Relaxed structures from a DFT study of an O vacancy near the interface of amorphous HfO2 on monolayer WSe2

They can include metastable forms and reference structures, such as a clean host or a free molecule. Learned potentials proposed many of the starting structures, and made any amorphous part.

A periodic cell (H8Hf50O103Se32W16, charge +1, net moment 1 μB), relaxed in r2SCAN+rVV10:
209
Lattice="13.1978 0 0 0 11.4296 0 0 0 20.1295" pbc="T T T"
Se 8.682 0.641 1.543
Se 6.997 3.492 1.53
Se 10.343 3.489 1.546
Se 8.668 6.382 1.521
Se 2.034 0.631 1.622
Se 11.975 0.643 1.589
Se 5.334 0.664 1.594
Se 0.406 3.493 1.584
Se 3.666 3.467 1.602
Se 11.982 6.348 1.578
Se 2.04 6.365 1.605
Se 5.306 6.358 1.552
Se 0.407 9.218 1.593
Se 7.026 9.244 1.553
Se 10.336 9.229 1.565
Se 3.664 9.257 1.609
W 5.357 2.572 3.242
W 8.673 2.553 3.193
W 3.681 5.39 3.237
W 7.01 5.413 3.173
W 10.311 5.402 3.203
W 5.348 8.289 3.198
W 8.671 8.279 3.206
W 11.957 8.254 3.246
W 7.027 11.145 3.22
W 10.314 11.126 3.24
W 2.031 2.534 3.278
W 11.954 2.547 3.251
W 0.393 5.394 3.257
W 2.05 8.272 3.27
W 0.398 11.11 3.285
W 3.699 11.133 3.285
Se 7.047 3.528 4.847
Se 5.361 6.368 4.825
Se 8.65 6.359 4.845
Se 11.938 0.65 4.931
Se 5.397 0.677 4.924
Se 8.665 0.668 4.891
Se 0.38 3.505 4.936
Se 3.688 3.498 4.914
Se 10.288 3.514 4.885
Se 11.93 6.347 4.913
Se 2.036 6.352 4.907
Se 0.392 9.198 4.941
Se 3.727 9.208 4.924
Se 7.011 9.224 4.868
Se 10.3 9.215 4.905
Se 2.045 0.634 4.959
H 5.823 6.691 7.046
H 2.868 5.72 7.09
O 5.465 3.448 7.274
H 8.502 7.049 7.346
H 0.359 0.37 7.501
O 3.523 6.059 7.716
O 0.119 10.871 7.664
O 0.947 2.109 7.778
O 10.98 2.544 7.846
O 6.129 6.334 7.894
O 8.409 7.73 8.028
Hf 5.982 1.729 8.087
O 2.877 9.373 8.124
O 4.045 0.977 8.258
O 7.996 1.359 8.469
O 13.109 5.067 8.53
O 1.024 7.71 8.529
Hf 12.7 3.183 8.638
Hf 5.003 4.717 8.725
O 11.92 8.689 8.95
O 6.045 11.146 8.949
Hf 2.413 1.895 9.07
O 10.681 6.414 9.063
Hf 2.982 7.547 9.079
Hf 0.654 9.696 9.086
O 3.219 3.767 9.219
O 5.023 8.53 9.343
Hf 4.087 10.48 9.255
Hf 9.943 2.034 9.373
Hf 10.008 8.275 9.35
Hf 6.826 7.491 9.486
O 8.788 3.767 9.621
Hf 12.735 6.731 9.569
O 5.816 2.889 9.712
O 2.085 11.369 9.683
O 9.895 11.219 9.767
O 8.116 9.199 9.892
Hf 7.826 11.236 9.889
O 6.469 5.489 10.171
O 4.032 6.051 10.225
O 11.797 1.372 10.251
O 0.875 2.975 10.253
O 11.319 3.679 10.363
Hf 9.93 5.206 10.634
O 1.598 6.307 10.605
O 2.284 9.045 10.561
O 8.789 7.033 10.796
O 13.114 10.636 10.904
Hf 7.301 3.346 11.006
Hf 2.33 4.468 10.976
O 8.354 1.461 11.104
O 3.087 1.844 11.127
O 13.1 8.075 11.214
O 10.465 8.956 11.29
O 4.247 10.751 11.349
O 11.567 6.117 11.439
Hf 11.222 11.134 11.365
O 6.367 7.844 11.593
O 7.05 10.496 11.694
Hf 12.65 2.732 11.814
Hf 1.773 11.169 11.751
Hf 5.202 6.069 11.893
O 8.887 4.308 12.147
Hf 1.712 7.837 12.109
Hf 8.42 8.773 12.097
O 6.289 1.967 12.34
O 0.876 4.33 12.399
O 3.758 4.635 12.372
Hf 4.401 1.291 12.465
O 6.364 4.492 12.494
O 3.792 7.804 12.466
Hf 5.24 9.37 12.588
O 0.759 1.308 12.673
O 11.244 1.326 12.681
Hf 11.69 7.715 12.674
O 9.349 10.691 12.857
Hf 7.635 0.55 13.113
O 1.4 9.627 13.084
O 2.964 0.188 13.402
O 11.83 3.768 13.395
O 11.885 9.665 13.555
O 5.604 11.303 13.607
O 0.432 7.282 13.672
O 9.708 8.156 13.748
O 7.1 8.938 13.713
O 8.568 2.245 13.848
Hf 7.818 4.2 13.921
O 3.678 2.497 13.996
O 7.971 6.202 14.114
O 5.187 6.289 14.067
Hf 10.555 2.445 14.226
Hf 0.099 5.12 14.194
O 11.465 6.258 14.18
Hf 4.222 4.378 14.448
Hf 1.869 1.558 14.469
O 2.587 5.625 14.564
O 4.74 9.011 14.615
Hf 10.183 10.062 14.75
O 0.731 3.197 14.867
Hf 0.379 9.45 14.884
O 6.192 3.832 15.044
Hf 6.632 7.534 15.081
O 7.736 11.329 15.079
O 10.384 0.632 15.174
O 9.598 4.283 15.15
Hf 9.754 6.432 15.17
Hf 3.455 7.311 15.249
O 1.172 11.262 15.418
Hf 5.608 10.72 15.545
O 1.964 8.574 15.779
O 11.913 10.11 16.008
O 11.498 2.602 16.091
O 13.109 5.192 16.225
O 8.049 7.016 16.409
O 5.171 7.119 16.39
O 2.277 2.064 16.491
O 4.198 4.001 16.538
O 6.075 1.087 16.632
O 6.643 9.351 16.588
O 3.991 11.051 16.795
Hf 8.295 0.71 16.919
O 8.128 2.803 16.87
Hf 0.224 3.21 16.912
O 9.617 10.435 16.9
Hf 11.437 0.506 17.029
Hf 6.194 3.376 17.043
O 12.753 7.902 16.999
O 10.169 5.827 17.113
O 2.926 6.589 17.062
Hf 10.077 3.674 17.275
Hf 1.948 0.116 17.398
O 0.068 1.151 17.57
Hf 10.9 8.814 17.75
O 9.979 1.548 17.905
O 6.498 5.152 17.924
Hf 1.636 7.976 17.852
Hf 3.2 3.107 18.095
Hf 12.365 6.06 18.052
O 11.855 4.025 18.209
Hf 4.738 6.465 18.206
Hf 8.22 6.44 18.295
O 1.37 9.925 18.304
Hf 5.071 0.482 18.415
O 1.401 3.757 18.384
O 7.359 0.007 18.527
Hf 7.073 9.393 18.549
O 5.227 2.566 18.629
O 8.887 8.383 18.555
O 11.663 10.501 18.656
O 3.113 1.102 18.779
O 8.991 4.547 18.92
O 6.472 7.459 18.886
O 3.59 8.062 18.907
O 0.826 6.579 18.955
O 11.193 7.344 19.005
H 12.577 10.427 18.985
O 3.636 4.964 19.13
H 4.074 8.893 19.155
O 5.259 10.082 19.151
H 2.724 5.293 19.272
H 8.448 3.995 19.501

A periodic cell (H8Hf50O103Se32W16, charge +2), relaxed in r2SCAN+rVV10:
209
Lattice="13.1978 0 0 0 11.4296 0 0 0 20.1295" pbc="T T T"
Se 8.605 6.383 1.547
Se 1.995 0.632 1.63
Se 8.631 0.639 1.562
Se 11.931 0.639 1.599
Se 5.296 0.671 1.617
Se 0.366 3.478 1.594
Se 3.625 3.452 1.631
Se 6.944 3.489 1.572
Se 10.311 3.471 1.576
Se 1.988 6.359 1.589
Se 5.273 6.359 1.581
Se 11.928 6.354 1.565
Se 0.362 9.226 1.593
Se 6.962 9.246 1.579
Se 10.289 9.23 1.579
Se 3.624 9.26 1.624
W 8.632 2.547 3.217
W 0.341 5.392 3.247
W 3.634 5.389 3.245
W 6.962 5.413 3.206
W 10.268 5.403 3.205
W 5.299 8.285 3.222
W 8.62 8.281 3.219
W 11.917 8.253 3.248
W 6.98 11.143 3.245
W 1.986 2.53 3.296
W 11.919 2.537 3.27
W 5.312 2.568 3.275
W 2 8.27 3.263
W 0.356 11.109 3.291
W 3.655 11.134 3.296
W 10.271 11.127 3.253
Se 5.306 6.365 4.849
Se 11.9 0.641 4.947
Se 5.35 0.669 4.949
Se 8.626 0.662 4.912
Se 0.338 3.514 4.945
Se 3.638 3.503 4.936
Se 7.01 3.523 4.874
Se 10.252 3.517 4.899
Se 11.888 6.347 4.91
Se 1.98 6.353 4.9
Se 8.614 6.361 4.861
Se 0.352 9.195 4.944
Se 3.668 9.204 4.922
Se 6.965 9.22 4.892
Se 10.261 9.211 4.911
Se 2.001 0.628 4.972
H 5.869 6.674 7.031
H 2.796 5.508 7.181
O 5.472 3.455 7.282
H 8.524 7.07 7.345
H 0.347 0.305 7.539
O 3.526 5.963 7.622
O 0.093 10.818 7.734
O 0.956 2.098 7.755
O 11.017 2.494 7.853
O 6.11 6.349 7.913
O 3.187 9.345 7.913
O 8.418 7.748 8.029
Hf 6.005 1.735 8.086
O 4.069 0.987 8.238
O 13.122 5.079 8.394
O 8.026 1.348 8.461
O 1.082 7.74 8.49
Hf 12.72 3.205 8.604
Hf 4.988 4.719 8.724
Hf 3.079 7.603 8.866
O 11.911 8.666 8.929
Hf 2.423 1.876 9.031
O 10.668 6.403 8.998
O 6.067 11.178 8.98
O 3.214 3.756 9.228
Hf 0.571 9.663 9.198
Hf 4.131 10.475 9.226
Hf 9.935 2.022 9.366
Hf 10.005 8.266 9.364
O 5.133 8.562 9.383
Hf 12.765 6.705 9.486
Hf 6.85 7.505 9.495
O 8.802 3.77 9.591
O 2.117 11.331 9.637
O 5.809 2.881 9.716
O 9.911 11.193 9.795
O 8.134 9.192 9.915
Hf 7.858 11.234 9.899
O 0.857 2.942 10.233
O 6.453 5.477 10.184
O 4.001 6.138 10.177
O 11.369 3.71 10.327
O 11.71 1.378 10.369
O 2.411 8.975 10.38
Hf 9.973 5.206 10.57
O 1.466 6.195 10.627
O 8.845 7.04 10.821
O 13.152 10.726 10.942
Hf 7.288 3.407 10.991
Hf 2.31 4.433 10.979
O 8.369 1.481 11.09
O 3.068 1.802 11.114
O 13.176 8.185 11.086
O 11.655 6.169 11.318
O 10.484 8.958 11.315
O 4.269 10.755 11.353
Hf 11.221 11.134 11.446
O 6.428 7.851 11.621
O 7.13 10.491 11.733
Hf 1.839 11.29 11.716
Hf 12.627 2.683 11.827
Hf 5.194 6.129 11.861
Hf 1.79 7.799 11.949
O 8.833 4.398 12.061
Hf 8.444 8.77 12.139
O 6.337 2.027 12.343
O 3.761 4.698 12.339
Hf 4.458 1.316 12.432
O 0.915 4.212 12.446
O 6.318 4.545 12.544
O 3.826 7.81 12.469
Hf 11.783 7.73 12.591
Hf 5.255 9.384 12.6
O 0.803 1.343 12.7
O 11.321 1.266 12.854
O 9.425 10.732 12.897
O 1.566 9.641 12.959
Hf 7.67 0.601 13.099
O 3.013 0.281 13.392
O 11.822 3.751 13.357
O 12.016 9.696 13.435
O 0.529 7.176 13.476
O 5.634 11.35 13.565
O 8.638 2.257 13.819
O 7.087 8.926 13.76
Hf 7.911 4.24 13.875
O 9.77 8.243 13.861
O 3.776 2.572 13.96
O 11.489 6.274 14.026
Hf 0.044 5.103 14.105
O 5.268 6.38 14.073
O 8.031 6.224 14.319
Hf 1.962 1.709 14.439
Hf 10.575 2.489 14.37
Hf 4.418 4.444 14.377
O 2.744 5.593 14.596
O 4.626 9.144 14.593
Hf 0.573 9.685 14.709
Hf 10.357 10.095 14.675
O 9.718 4.339 14.803
O 0.661 3.217 14.927
O 6.32 3.754 15.035
O 7.69 11.336 15.05
Hf 3.503 7.327 15.184
Hf 6.815 7.6 15.224
Hf 9.897 6.346 15.261
O 10.235 0.653 15.378
O 1.377 11.382 15.392
Hf 5.604 10.767 15.507
O 1.79 8.486 15.791
O 12.133 10.297 15.833
O 12.893 5.208 16.172
O 11.434 2.588 16.309
O 5.213 7.202 16.349
O 2.369 2.181 16.466
O 11.145 7.594 16.512
O 6.144 1.129 16.622
O 4.391 4.186 16.595
O 8.368 7.289 16.587
O 6.589 9.384 16.596
O 9.627 10.159 16.744
O 4.04 11.145 16.806
Hf 8.345 0.6 16.854
O 8.314 2.683 16.879
Hf 0.232 3.273 16.948
Hf 6.357 3.35 17.007
O 2.992 6.609 17.037
Hf 11.553 0.433 17.062
O 9.931 5.261 17.089
Hf 2.056 0.235 17.391
O 0.139 1.204 17.571
O 6.71 5.17 17.771
Hf 11.94 6.019 17.822
Hf 10.083 3.342 17.855
Hf 1.844 8.043 17.876
Hf 10.439 8.787 18.01
O 10.028 1.243 18.109
Hf 3.286 3.218 18.051
Hf 4.867 6.323 18.085
O 1.474 9.976 18.2
O 1.492 3.935 18.295
Hf 5.141 0.564 18.419
O 11.918 4.048 18.403
Hf 8.375 6.422 18.432
O 0.2 7.202 18.454
O 7.339 11.362 18.476
O 5.327 2.625 18.599
Hf 6.839 9.355 18.606
O 11.751 10.285 18.572
O 3.172 1.233 18.772
H 12.691 10.117 18.786
O 10.442 6.923 18.918
O 6.463 7.357 18.889
O 8.684 8.613 18.934
O 3.657 7.912 18.979
O 8.863 4.406 19.198
O 3.82 4.939 19.206
O 5.125 10.158 19.215
H 4.079 8.743 19.302
H 3.042 5.281 19.675
H 8.247 4.005 19.832

A periodic cell (H8Hf50O103Se32W16), relaxed in r2SCAN+rVV10:
209
Lattice="13.1978 0 0 0 11.4296 0 0 0 20.1295" pbc="T T T"
Se 8.673 0.663 1.543
Se 6.988 3.513 1.53
Se 10.336 3.511 1.544
Se 8.66 6.403 1.523
Se 2.029 0.653 1.619
Se 5.328 0.684 1.596
Se 11.967 0.665 1.585
Se 0.4 3.514 1.579
Se 3.662 3.488 1.601
Se 2.033 6.388 1.594
Se 5.3 6.381 1.552
Se 11.97 6.376 1.564
Se 0.4 9.24 1.588
Se 3.659 9.281 1.607
Se 7.019 9.266 1.555
Se 10.326 9.25 1.56
W 5.35 2.594 3.244
W 8.666 2.576 3.193
W 11.947 2.569 3.249
W 0.384 5.42 3.247
W 3.671 5.413 3.234
W 7.002 5.433 3.173
W 10.307 5.425 3.199
W 5.342 8.312 3.2
W 8.663 8.302 3.208
W 11.949 8.276 3.24
W 10.308 11.148 3.237
W 7.021 11.165 3.223
W 2.025 2.557 3.275
W 2.043 8.293 3.265
W 0.391 11.133 3.281
W 3.691 11.154 3.285
Se 7.04 3.551 4.849
Se 5.351 6.388 4.825
Se 8.644 6.379 4.843
Se 5.388 0.698 4.925
Se 8.661 0.69 4.89
Se 11.934 0.671 4.929
Se 0.374 3.532 4.93
Se 3.679 3.522 4.913
Se 10.283 3.537 4.883
Se 2.026 6.374 4.902
Se 11.925 6.371 4.908
Se 0.386 9.22 4.936
Se 3.716 9.229 4.925
Se 7.005 9.245 4.872
Se 10.296 9.238 4.903
Se 2.037 0.657 4.957
H 5.804 6.69 7.063
H 2.818 5.708 7.183
O 5.455 3.442 7.264
H 8.495 7.034 7.342
H 0.363 0.366 7.532
O 3.533 6.099 7.703
O 0.128 10.866 7.702
O 0.942 2.096 7.766
O 10.98 2.506 7.833
O 6.129 6.324 7.9
O 8.405 7.722 8.015
Hf 5.969 1.734 8.097
O 2.828 9.388 8.186
O 4.027 0.975 8.274
O 7.977 1.355 8.455
O 13.1 5.056 8.49
Hf 12.691 3.179 8.624
O 1.039 7.683 8.552
Hf 4.997 4.713 8.728
O 11.937 8.654 8.94
O 6.033 11.141 8.932
O 10.685 6.4 9.043
Hf 2.394 1.897 9.08
O 3.172 3.804 9.136
Hf 2.991 7.53 9.125
Hf 0.652 9.667 9.111
Hf 10.011 8.263 9.338
O 5.011 8.535 9.346
Hf 4.076 10.49 9.274
Hf 9.928 2.019 9.363
Hf 6.831 7.482 9.493
O 8.778 3.747 9.615
Hf 12.742 6.7 9.573
O 5.817 2.91 9.706
O 9.873 11.194 9.733
O 2.09 11.4 9.786
O 8.113 9.193 9.876
Hf 7.81 11.226 9.881
O 0.839 2.927 10.236
O 6.498 5.476 10.189
O 4.083 6.051 10.215
O 11.749 1.334 10.286
O 11.309 3.647 10.333
Hf 9.928 5.189 10.608
O 1.637 6.245 10.606
O 2.248 9.035 10.623
O 8.799 7.03 10.757
O 13.056 10.573 10.931
Hf 7.3 3.336 11.036
Hf 2.36 4.363 11.003
O 8.371 1.451 11.089
O 3.165 2.111 11.114
O 13.119 8.019 11.219
O 10.487 8.948 11.266
O 4.25 10.771 11.344
O 11.572 6.075 11.419
Hf 11.162 11.103 11.367
O 6.384 7.845 11.586
O 7.032 10.5 11.675
Hf 12.632 2.648 11.814
Hf 1.704 10.995 11.827
Hf 5.231 6.064 11.9
O 8.863 4.349 12.126
Hf 1.721 7.736 12.143
Hf 8.43 8.768 12.088
O 6.266 1.913 12.279
Hf 4.369 1.294 12.425
O 0.872 4.246 12.388
O 3.766 4.671 12.383
O 3.815 7.797 12.448
O 6.343 4.45 12.538
Hf 5.253 9.373 12.588
O 0.755 1.243 12.653
O 11.249 1.245 12.743
Hf 11.697 7.672 12.674
O 9.339 10.669 12.838
Hf 7.624 0.535 13.11
O 1.376 9.493 13.166
O 11.77 3.715 13.347
O 2.938 0.162 13.366
O 0.433 7.109 13.634
O 9.721 8.142 13.65
O 5.58 11.302 13.603
O 7.118 8.963 13.699
O 11.916 9.552 13.654
O 8.544 2.264 13.787
Hf 7.884 4.27 13.948
O 3.677 2.474 13.991
Hf 0.014 5.043 14.135
O 5.233 6.311 14.059
O 8.006 6.274 14.086
O 11.416 6.214 14.16
Hf 10.519 2.399 14.257
Hf 4.294 4.35 14.428
Hf 1.857 1.52 14.467
O 2.691 5.587 14.595
O 4.777 8.999 14.614
O 0.68 3.126 14.836
Hf 10.216 9.998 14.785
O 6.262 3.896 15.08
Hf 6.634 7.552 15.073
Hf 0.333 9.359 15.053
O 7.68 11.358 15.082
O 9.611 4.251 15.174
Hf 9.77 6.599 15.198
O 10.229 0.641 15.283
Hf 3.501 7.28 15.265
O 1.179 11.224 15.445
Hf 5.611 10.736 15.54
O 2.068 8.59 15.787
O 11.893 10.214 16.043
O 11.505 2.584 16.101
O 13.134 5.177 16.155
O 7.978 6.914 16.424
O 5.204 7.099 16.408
O 2.273 2.064 16.477
O 4.227 3.955 16.519
O 6.063 1.125 16.63
O 6.661 9.349 16.568
O 12.912 7.982 16.82
O 4 11.062 16.799
Hf 8.308 0.75 16.902
O 8.134 2.831 16.881
Hf 0.236 3.206 16.898
O 9.572 10.498 17.035
Hf 11.405 0.546 17.105
Hf 6.205 3.379 17.066
O 10.177 5.858 17.123
O 2.964 6.574 17.088
Hf 10.091 3.712 17.255
Hf 1.94 0.129 17.405
O 0.073 1.172 17.596
Hf 10.813 8.858 17.685
Hf 1.696 7.997 17.842
Hf 12.389 6.112 17.921
O 9.97 1.625 17.967
O 6.475 5.135 18.014
Hf 3.214 3.104 18.079
O 11.892 4.088 18.168
Hf 4.758 6.474 18.232
Hf 8.198 6.421 18.304
O 1.388 9.939 18.322
Hf 5.085 0.489 18.409
O 1.421 3.767 18.363
O 7.337 0.037 18.515
Hf 7.109 9.418 18.514
O 8.895 8.355 18.559
O 5.233 2.566 18.656
O 11.674 10.517 18.663
O 3.117 1.114 18.78
O 9.008 4.55 18.927
O 0.822 6.602 18.892
O 11.305 7.426 18.911
O 6.484 7.489 18.899
O 3.624 8.082 18.93
H 12.601 10.391 18.937
O 3.645 4.959 19.133
H 4.13 8.914 19.148
O 5.287 10.081 19.145
H 2.725 5.281 19.226
H 8.463 3.968 19.474

A periodic cell (H8Hf50O103Se32W16, charge +2), relaxed in r2SCAN+rVV10:
209
Lattice="13.1978 0 0 0 11.4296 0 0 0 20.1295" pbc="T T T"
Se 1.971 0.679 1.645
Se 5.264 0.728 1.641
Se 8.597 0.7 1.566
Se 11.914 0.699 1.601
Se 0.345 3.529 1.601
Se 3.605 3.509 1.646
Se 6.924 3.542 1.572
Se 10.276 3.528 1.58
Se 1.975 6.404 1.606
Se 5.243 6.397 1.601
Se 8.585 6.393 1.565
Se 11.894 6.394 1.558
Se 0.351 9.269 1.593
Se 3.605 9.296 1.639
Se 6.942 9.269 1.6
Se 10.257 9.283 1.569
W 8.604 2.598 3.228
W 10.245 5.446 3.226
W 6.94 5.451 3.224
W 5.278 8.326 3.245
W 8.596 8.309 3.222
W 11.897 8.297 3.235
W 6.959 11.182 3.249
W 10.246 11.186 3.244
W 1.965 2.578 3.309
W 5.291 2.624 3.292
W 11.891 2.589 3.274
W 0.317 5.446 3.251
W 3.605 5.434 3.271
W 1.976 8.31 3.278
W 0.329 11.153 3.295
W 3.627 11.175 3.312
Se 8.604 0.705 4.914
Se 11.872 0.688 4.947
Se 0.31 3.564 4.949
Se 6.989 3.569 4.893
Se 10.23 3.559 4.913
Se 1.95 6.398 4.923
Se 5.282 6.408 4.869
Se 8.592 6.404 4.88
Se 11.868 6.404 4.914
Se 0.318 9.237 4.945
Se 3.642 9.248 4.949
Se 6.952 9.261 4.902
Se 10.241 9.261 4.893
Se 1.971 0.672 4.981
Se 5.33 0.712 4.955
Se 3.613 3.545 4.958
H 5.889 6.551 7.017
H 2.83 5.589 7.221
O 5.467 3.422 7.278
H 8.45 6.97 7.436
H 0.342 0.339 7.513
O 0.987 2.111 7.715
O 3.553 6.027 7.689
O 0.088 10.854 7.72
O 11.021 2.428 7.825
O 6.191 6.225 7.881
Hf 6.014 1.693 8.067
O 8.362 7.665 8.104
O 2.793 9.416 8.137
O 4.046 0.966 8.222
O 8.032 1.3 8.443
O 13.109 5.053 8.43
O 1.046 7.654 8.537
Hf 12.715 3.18 8.566
Hf 5.034 4.673 8.742
Hf 2.424 1.896 9.028
Hf 3.039 7.551 9.014
O 11.906 8.609 8.95
O 6.049 11.173 8.976
O 10.647 6.356 9.051
O 5.061 8.646 9.139
Hf 0.667 9.636 9.088
O 3.193 3.833 9.176
Hf 4.079 10.51 9.233
Hf 9.942 1.967 9.347
Hf 9.977 8.216 9.393
Hf 12.716 6.682 9.51
Hf 6.687 7.473 9.478
O 8.819 3.696 9.619
O 5.825 2.827 9.699
O 9.894 11.06 9.758
O 2.111 11.411 9.759
O 8.089 9.117 9.949
Hf 7.842 11.185 9.89
O 4.434 6.391 10.085
O 0.819 2.849 10.192
O 6.577 5.342 10.236
O 11.345 3.603 10.291
O 11.686 1.266 10.363
Hf 9.96 5.142 10.629
O 1.871 6.19 10.563
O 2.334 9.01 10.572
O 8.909 6.991 10.938
O 13.096 10.53 10.912
Hf 7.304 3.328 10.994
Hf 2.322 4.249 11.028
O 8.392 1.399 11.076
O 3.182 2.112 11.095
O 13.191 7.954 11.15
O 4.297 10.76 11.322
O 11.656 6.009 11.379
O 10.513 8.89 11.351
Hf 11.202 11.013 11.389
O 6.39 7.857 11.578
O 7.084 10.471 11.72
Hf 12.612 2.567 11.779
Hf 1.753 10.983 11.79
Hf 5.297 6.061 11.9
O 8.846 4.301 12.136
Hf 1.815 7.676 12.058
Hf 8.451 8.735 12.117
O 6.321 1.906 12.303
O 3.792 4.734 12.278
Hf 4.414 1.277 12.377
O 0.832 4.162 12.351
O 0.791 1.225 12.605
O 6.31 4.397 12.593
Hf 11.787 7.621 12.626
O 3.853 7.798 12.57
Hf 5.284 9.389 12.631
O 11.333 1.101 12.866
O 9.394 10.654 12.904
Hf 7.62 0.511 13.125
O 1.465 9.451 13.097
O 2.976 0.188 13.319
O 11.703 3.672 13.268
O 0.491 6.993 13.496
O 12.029 9.481 13.556
O 5.587 11.303 13.642
O 7.157 8.919 13.698
O 8.616 2.199 13.772
O 3.72 2.514 13.911
Hf 7.841 4.114 13.923
Hf 13.167 5.007 14.032
O 9.754 8.19 14
O 11.396 6.188 14.109
O 5.331 6.289 14.056
O 7.971 6.126 14.21
Hf 10.554 2.341 14.258
Hf 1.902 1.59 14.397
Hf 4.382 4.357 14.381
O 2.784 5.549 14.54
O 4.882 9.028 14.657
Hf 10.398 10.089 14.692
O 0.641 3.135 14.793
Hf 0.494 9.409 14.965
O 6.28 3.566 15.075
Hf 3.567 7.291 15.147
Hf 6.712 7.594 15.132
O 7.603 11.411 15.131
O 9.61 4.208 15.165
Hf 9.72 6.343 15.174
O 10.108 0.641 15.415
O 1.337 11.316 15.389
Hf 5.632 10.76 15.628
O 2.283 8.729 15.699
O 12.132 10.487 15.794
O 13.101 5.234 16.037
O 11.536 2.566 16.089
O 5.225 7.091 16.344
O 2.366 2.178 16.396
O 13.17 7.926 16.414
O 8.189 7.209 16.471
O 4.355 4.137 16.559
O 6.59 9.348 16.666
O 9.742 9.974 16.675
Hf 8.469 0.557 16.948
O 8.217 2.665 16.931
Hf 0.247 3.355 16.86
O 4.016 11.219 16.852
Hf 11.631 0.574 17.036
O 2.936 6.571 16.978
O 6.336 0.836 17.127
Hf 6.303 3.277 17.082
O 10.104 5.775 17.108
Hf 1.941 0.215 17.332
Hf 10.136 3.628 17.313
O 0.179 1.316 17.574
Hf 12.318 6.371 17.628
Hf 1.709 8.039 17.686
O 6.608 5.083 17.831
O 10.098 1.463 17.974
Hf 3.201 3.211 18
O 11.917 4.213 18.068
Hf 4.699 6.34 18.087
O 1.373 9.985 18.175
O 1.445 3.933 18.284
Hf 8.193 6.348 18.284
O 11.155 7.84 18.337
Hf 4.869 0.579 18.569
O 5.184 2.608 18.631
Hf 10.12 9.409 18.556
O 8.294 10.753 18.599
Hf 6.882 9.269 18.652
O 11.754 10.703 18.71
O 2.978 1.246 18.799
O 0.617 6.801 18.761
O 6.346 7.319 18.846
O 3.603 7.986 18.836
H 12.656 10.336 18.817
O 9.046 4.51 18.954
O 8.621 8.161 19.104
O 3.672 4.94 19.198
O 5.357 10.285 19.336
H 2.79 5.268 19.45
H 3.949 8.695 19.397
H 8.576 3.969 19.604
